Relaxed structures: In0.375Ga0.625N/GaN on ZnO(0001)

Each layer is strained to the substrate's lattice, and an alloy is one quasirandom cell.

A superlattice of the two layers (Ga40In8N48), relaxed in r2SCAN:
96
Lattice="6.456 0 0 -3.228 5.5911 0 0 0 31.8868" pbc="T T T"
N 1.73 0.886 0.685
N 4.75 0.885 0.697
N 0.013 3.843 0.724
N 3.239 3.721 0.753
In 0.016 1.851 1.405
Ga 3.236 1.853 1.412
Ga -1.61 4.681 1.378
Ga 1.635 4.678 1.39
N -1.694 4.733 3.33
N 3.236 1.859 3.41
N 1.725 4.726 3.354
N 0.024 1.76 3.512
Ga 3.256 3.739 4.032
Ga 1.628 0.919 4.116
Ga 4.856 0.937 4.09
In 0.004 3.76 4.101
N 4.858 1.023 6.049
N 3.337 3.689 6
N 1.62 0.919 6.112
N -0.073 3.685 6.203
Ga 3.248 1.877 6.695
Ga -0.002 1.868 6.782
Ga -1.611 4.645 6.789
In 1.656 4.658 6.845
N 3.229 1.889 8.621
N -1.546 4.603 8.749
N -0.008 1.969 8.763
N 1.538 4.604 8.953
Ga -0.028 3.734 9.537
In 1.633 0.938 9.554
In 4.813 0.97 9.614
In 3.256 3.697 9.668
N -0.031 3.837 11.572
N 1.709 0.89 11.709
N 4.721 0.899 11.748
N 3.217 3.711 11.821
In -0.005 1.883 12.403
Ga -1.618 4.672 12.37
Ga 1.581 4.666 12.352
Ga 3.21 1.851 12.459
N -1.712 4.715 14.333
N 1.681 4.711 14.322
N 3.211 1.857 14.437
N -0.013 1.76 14.517
Ga 3.212 3.743 15.032
Ga 1.603 0.913 15.097
Ga 4.823 0.911 15.086
In -0.014 3.757 15.128
N 3.217 3.727 17.028
N 1.609 0.914 17.066
N 4.825 0.914 17.061
N -0.011 3.724 17.241
Ga -0.011 1.834 17.727
Ga 3.218 1.861 17.692
Ga -1.645 4.658 17.745
Ga 1.623 4.658 17.744
N -0.009 1.845 19.683
N 3.22 1.861 19.661
N -1.635 4.657 19.695
N 1.618 4.657 19.694
Ga 1.608 0.928 20.313
Ga 4.831 0.928 20.314
Ga -0.008 3.719 20.294
Ga 3.22 3.717 20.326
N 1.612 0.929 22.268
N 4.835 0.929 22.269
N -0.004 3.723 22.257
N 3.224 3.72 22.277
Ga -0.004 1.862 22.895
Ga 3.224 1.858 22.905
Ga -1.615 4.655 22.896
Ga 1.607 4.655 22.896
N 0 1.862 24.851
N 3.227 1.86 24.858
N -1.613 4.658 24.852
N 1.612 4.658 24.852
Ga 1.611 0.93 25.483
Ga 4.844 0.93 25.483
Ga 0 3.724 25.483
Ga 3.228 3.727 25.476
N 1.614 0.932 27.44
N 4.849 0.932 27.439
N 0.003 3.725 27.44
N 3.231 3.729 27.428
Ga 0.003 1.865 28.085
Ga 3.232 1.868 28.054
Ga -1.613 4.656 28.064
Ga 1.621 4.657 28.065
N 3.236 1.875 30.003
N -1.614 4.656 30.017
N 1.627 4.657 30.018
N 0.005 1.868 30.052
Ga 1.642 0.927 30.638
Ga 4.827 0.927 30.645
Ga 3.234 3.724 30.667
Ga 0.007 3.751 30.659

A superlattice of the two layers (Ga40In8N48), relaxed in r2SCAN:
96
Lattice="6.456 0 0 -3.228 5.5911 0 0 0 31.8868" pbc="T T T"
N 0.017 1.752 0.66
N 3.23 1.861 0.731
N -1.698 4.728 0.658
N 1.721 4.719 0.686
Ga 3.253 3.738 1.35
Ga 1.608 0.927 1.384
Ga 4.866 0.944 1.358
In -0.001 3.725 1.37
N 4.869 1.038 3.319
N 3.336 3.693 3.305
N 1.61 0.93 3.385
N -0.073 3.683 3.475
Ga 3.249 1.877 3.971
Ga -0.001 1.875 4.076
Ga -1.608 4.65 4.065
In 1.649 4.671 4.116
N 3.237 1.883 5.899
N -1.538 4.602 6.026
N -0.005 1.971 6.053
N 1.542 4.605 6.227
In 1.639 0.936 6.83
Ga -0.021 3.737 6.822
In 4.818 0.966 6.903
In 3.26 3.696 6.941
N -0.018 3.839 8.857
N 1.719 0.889 8.98
N 4.732 0.897 9.038
N 3.225 3.711 9.101
Ga -1.607 4.674 9.647
Ga 1.592 4.666 9.645
Ga 3.215 1.849 9.737
In 0.01 1.883 9.68
N -1.7 4.722 11.606
N 1.691 4.709 11.627
N 3.214 1.852 11.709
N 0.007 1.755 11.79
Ga 3.238 3.732 12.303
Ga 1.615 0.911 12.393
Ga 4.833 0.928 12.358
In -0.018 3.747 12.411
N 4.834 1.027 14.315
N 3.327 3.672 14.277
N 1.616 0.915 14.386
N -0.093 3.673 14.513
Ga 3.234 1.867 15.008
Ga -0.013 1.838 15.052
Ga -1.637 4.65 15.069
In 1.651 4.664 15.09
N -0.013 1.843 17.029
N 3.222 1.863 17.001
N -1.638 4.654 17.039
N 1.611 4.654 17.206
Ga 1.608 0.928 17.668
Ga 4.829 0.945 17.713
Ga -0.027 3.708 17.69
Ga 3.233 3.707 17.721
N 1.611 0.929 19.634
N -0.017 3.715 19.65
N 4.833 0.939 19.663
N 3.231 3.714 19.669
Ga -0.003 1.858 20.285
Ga 3.22 1.856 20.294
Ga -1.617 4.657 20.285
Ga 1.605 4.653 20.265
N 0 1.859 22.239
N 3.223 1.858 22.245
N -1.616 4.658 22.239
N 1.61 4.655 22.227
Ga 1.61 0.928 22.873
Ga 4.841 0.926 22.864
Ga -0.001 3.725 22.865
Ga 3.224 3.726 22.863
N 1.613 0.929 24.827
N 4.844 0.929 24.821
N 0.001 3.726 24.821
N 3.228 3.728 24.82
Ga 3.23 1.863 25.445
Ga 0 1.864 25.455
Ga -1.612 4.656 25.455
Ga 1.614 4.657 25.455
N 0.002 1.866 27.411
N 3.233 1.864 27.397
N -1.609 4.657 27.411
N 1.616 4.658 27.411
Ga 1.622 0.935 28.028
Ga 4.841 0.934 28.035
Ga 3.231 3.722 28.035
Ga 0.005 3.728 28.051
N 1.629 0.938 29.976
N 4.839 0.937 29.987
N 0.008 3.729 30.018
N 3.233 3.719 29.988
Ga 0.01 1.843 30.609
Ga 3.231 1.862 30.644
Ga -1.624 4.675 30.608
Ga 1.638 4.672 30.624
